Relaxed surfaces of Mg2Bi2Ca5I6Te (P3m1)

Miller indices refer to the conventional cell with roughly a = 4.6 Å, c = 33.0 Å. A slab's termination, or an adsorbate's site, needn't be the most stable one. Unless it was free, the lattice is the bulk crystal's, which may come from another functional.

A (0001) slab (2 Bi, 5 Ca, 6 I, 2 Mg and 1 Te atoms), relaxed in r2SCAN with the first 10 atoms held:
16
Lattice="4.6231 0 0 -2.3115 4.0037 0 0 0 44.1635" pbc="T T F"
Ca 0 2.669 12.847
I 0 0 14.55
I 0 2.669 18.271
Ca 0 0 19.974
Bi 2.312 1.335 21.888
Mg 0 2.669 22.927
Mg 2.312 1.335 24.868
Bi 0 2.669 25.908
Ca 0 0 27.822
I 2.312 1.335 29.526
I 0 2.669 7.51
Ca 0 0 9.215
Te 2.312 1.335 11.031
I 0 2.669 33.227
Ca 0 0 34.94
I 2.312 1.335 36.653

A (11-20) slab (10 Bi, 25 Ca, 30 I, 10 Mg and 5 Te atoms), relaxed in r2SCAN:
80
Lattice="8.0074 0 0 0 32.8459 0 0 0 24.2662" pbc="T T F"
Bi 2.804 1.936 7.179
Bi 5.589 30.907 7.178
I 5.828 5.389 7.321
I 2.578 27.469 7.314
I 2.078 16.766 7.39
I 0.08 23.281 7.384
I 2.4 9.456 7.476
I 5.418 12.599 7.488
Mg 5.416 0.915 7.578
Te 5.088 20.029 7.641
Mg 2.977 31.927 7.579
Ca 0.398 3.918 7.83
Ca 7.997 28.921 7.823
Ca 7.538 18.252 7.945
Ca 2.641 21.814 7.939
Ca 7.911 11.024 7.968
Ca 4.3 3.856 9.642
Ca 4.086 28.99 9.644
Mg 1.648 1.026 9.699
Ca 3.909 11.022 9.74
Mg 6.74 31.816 9.699
Bi 6.924 1.964 9.795
Ca 3.684 18.173 9.772
Ca 6.501 21.883 9.775
Bi 1.463 30.879 9.793
I 1.708 5.696 9.908
I 6.286 16.344 9.942
I 3.904 23.716 9.935
I 6.674 27.147 9.898
I 6.53 9.188 9.954
I 1.289 12.858 9.951
Te 1.091 20.031 9.953
Mg 5.554 0.936 12.133
Bi 2.902 2.011 12.133
Ca 0.258 3.905 12.133
I 5.561 5.496 12.133
I 2.576 9.358 12.133
Ca 7.912 11.025 12.133
I 5.24 12.69 12.133
I 2.344 16.494 12.133
Ca 7.67 18.168 12.133
Te 5.095 20.03 12.133
Ca 2.523 21.891 12.133
I 7.86 23.564 12.133
I 2.811 27.351 12.133
Ca 0.117 28.938 12.133
Bi 5.485 30.831 12.133
Mg 2.831 31.906 12.133
I 6.53 9.188 14.312
I 1.289 12.858 14.315
I 6.286 16.344 14.324
Te 1.091 20.031 14.313
I 3.904 23.716 14.331
I 1.708 5.696 14.358
I 6.674 27.147 14.368
Bi 6.924 1.964 14.472
Ca 3.909 11.022 14.526
Ca 3.684 18.173 14.495
Ca 6.501 21.883 14.491
Bi 1.463 30.879 14.473
Mg 1.648 1.026 14.567
Ca 4.3 3.856 14.624
Ca 4.086 28.99 14.622
Mg 6.74 31.816 14.568
Ca 7.911 11.024 16.298
Ca 7.538 18.252 16.321
Ca 2.641 21.814 16.327
Ca 0.398 3.918 16.437
Ca 7.997 28.921 16.443
Te 5.088 20.029 16.625
Mg 5.416 0.915 16.688
Mg 2.977 31.927 16.687
I 2.4 9.456 16.79
I 5.418 12.599 16.779
I 5.828 5.389 16.946
I 2.078 16.766 16.876
I 0.08 23.281 16.882
I 2.578 27.469 16.953
Bi 2.804 1.936 17.087
Bi 5.589 30.907 17.088

A (10-19) slab (8 Bi, 20 Ca, 24 I, 8 Mg and 4 Te atoms), relaxed in r2SCAN with the first 18 atoms held:
64
Lattice="4.6231 0 0 2.3115 48.7572 0 0 0 26.9343" pbc="T T F"
Ca 4.623 4.828 11.593
I 2.312 6.962 11.953
I 2.312 11.44 12.904
I 2.312 44.072 13.043
Bi 2.312 22.503 13.154
I 2.312 33.351 13.169
Ca 4.623 13.574 13.264
Mg 4.623 20.817 13.285
Ca 4.623 46.206 13.404
Ca 4.623 35.492 13.536
Mg 4.623 17.536 13.649
Ca 4.623 24.779 13.67
Bi 2.312 15.85 13.779
Te 2.312 48.416 13.847
I 2.312 37.632 13.903
I 2.312 26.913 14.03
Ca 2.312 1.869 14.29
I 4.623 4.003 14.65
I 2.312 17.537 7.451
I 4.623 1.153 7.637
I 2.312 39.297 7.873
Ca 4.623 19.632 8.042
Ca 2.312 3.263 8.24
Bi 2.312 21.91 8.178
I 2.312 43.431 8.33
Te 4.623 5.353 8.442
Mg 4.623 23.504 8.496
Ca 4.623 41.441 8.518
I 4.623 9.571 8.632
Ca 2.312 7.587 8.916
I 4.623 14.469 10.187
Bi 4.623 25.641 10.308
I 4.623 46.992 10.341
I 4.623 36.262 10.463
Ca 2.312 16.586 10.558
Ca 4.623 0.343 10.723
Mg 2.312 23.986 10.654
Mg 2.312 20.651 10.847
Ca 2.312 38.381 10.889
I 4.623 29.841 11.035
Bi 4.623 18.877 11.09
Ca 2.312 27.847 11.067
Te 2.312 2.543 11.225
I 4.623 40.497 11.444
Bi 4.623 19.472 15.846
I 4.623 8.515 15.892
Ca 2.312 10.513 15.868
Mg 2.312 17.699 16.089
Ca 2.312 43.411 16.073
Ca 2.312 32.611 16.156
Mg 2.312 14.369 16.279
I 4.623 41.418 16.285
Ca 2.312 21.759 16.371
I 4.623 30.639 16.469
Bi 4.623 12.714 16.628
I 4.623 34.799 16.614
Te 4.623 45.63 16.573
I 4.623 23.877 16.751
Ca 2.312 47.71 16.827
I 2.312 1.077 17.398
Mg 4.623 14.849 18.442
Bi 2.312 16.442 18.76
Ca 4.623 18.72 18.893
I 2.312 20.816 19.484

A (10-17) slab (8 Bi, 20 Ca, 24 I, 8 Mg and 4 Te atoms), relaxed in r2SCAN with the first 21 atoms held:
64
Lattice="4.6231 0 0 2.3115 43.1777 0 0 0 26.8416" pbc="T T F"
I 4.623 33.825 11.15
Ca 2.312 35.994 11.246
I 4.623 38.164 11.343
Bi 4.623 23.06 12.49
Ca 2.312 25.382 12.718
I 2.312 41.847 12.731
Ca 2.312 0.832 12.822
Mg 2.312 21.403 12.831
I 4.623 27.545 12.808
Te 4.623 3.08 12.986
Ca 2.312 5.328 13.15
I 4.623 7.49 13.24
I 4.623 12.052 13.625
Mg 2.312 18.194 13.601
Ca 2.312 14.214 13.715
Bi 4.623 16.537 13.942
I 2.312 31.226 14.195
Ca 4.623 33.396 14.292
I 2.312 35.565 14.389
Bi 2.312 20.461 15.536
Ca 4.623 22.783 15.763
I 4.623 17.427 7.452
Bi 4.623 21.856 7.633
Mg 2.312 23.478 7.744
Ca 2.312 19.578 7.779
I 2.312 40.489 7.799
I 2.312 36.333 8.095
Ca 4.623 38.547 8.294
Bi 2.312 25.827 9.268
I 2.312 30.084 9.498
I 2.312 1.199 9.653
I 2.312 9.694 9.66
Mg 4.623 24.227 9.828
Ca 4.623 28.103 9.752
Ca 4.623 3.381 9.934
Te 2.312 5.482 9.934
Ca 4.623 7.747 10.151
Mg 4.623 20.934 10.434
I 2.312 14.72 10.551
Ca 4.623 16.865 10.655
Bi 2.312 19.205 10.896
I 4.623 39.348 15.681
I 2.312 24.929 15.879
Ca 2.312 41.493 15.862
Te 2.312 0.597 15.954
Mg 4.623 18.709 15.981
Ca 4.623 2.836 16.171
I 2.312 4.964 16.296
Mg 4.623 15.402 16.614
Ca 4.623 11.523 16.686
I 2.312 9.546 16.981
Bi 2.312 13.801 17.168
Ca 2.312 30.933 17.266
I 4.623 33.152 17.429
I 4.623 29.002 17.797
Ca 2.312 20.062 18.648
Mg 2.312 16.159 18.684
Bi 4.623 17.781 18.785
Ca 4.623 39.032 18.773
Ca 2.312 0.23 19.004
I 4.623 22.212 18.971
Te 2.312 41.302 19.043
I 2.312 37.084 19.235
I 4.623 2.397 19.345
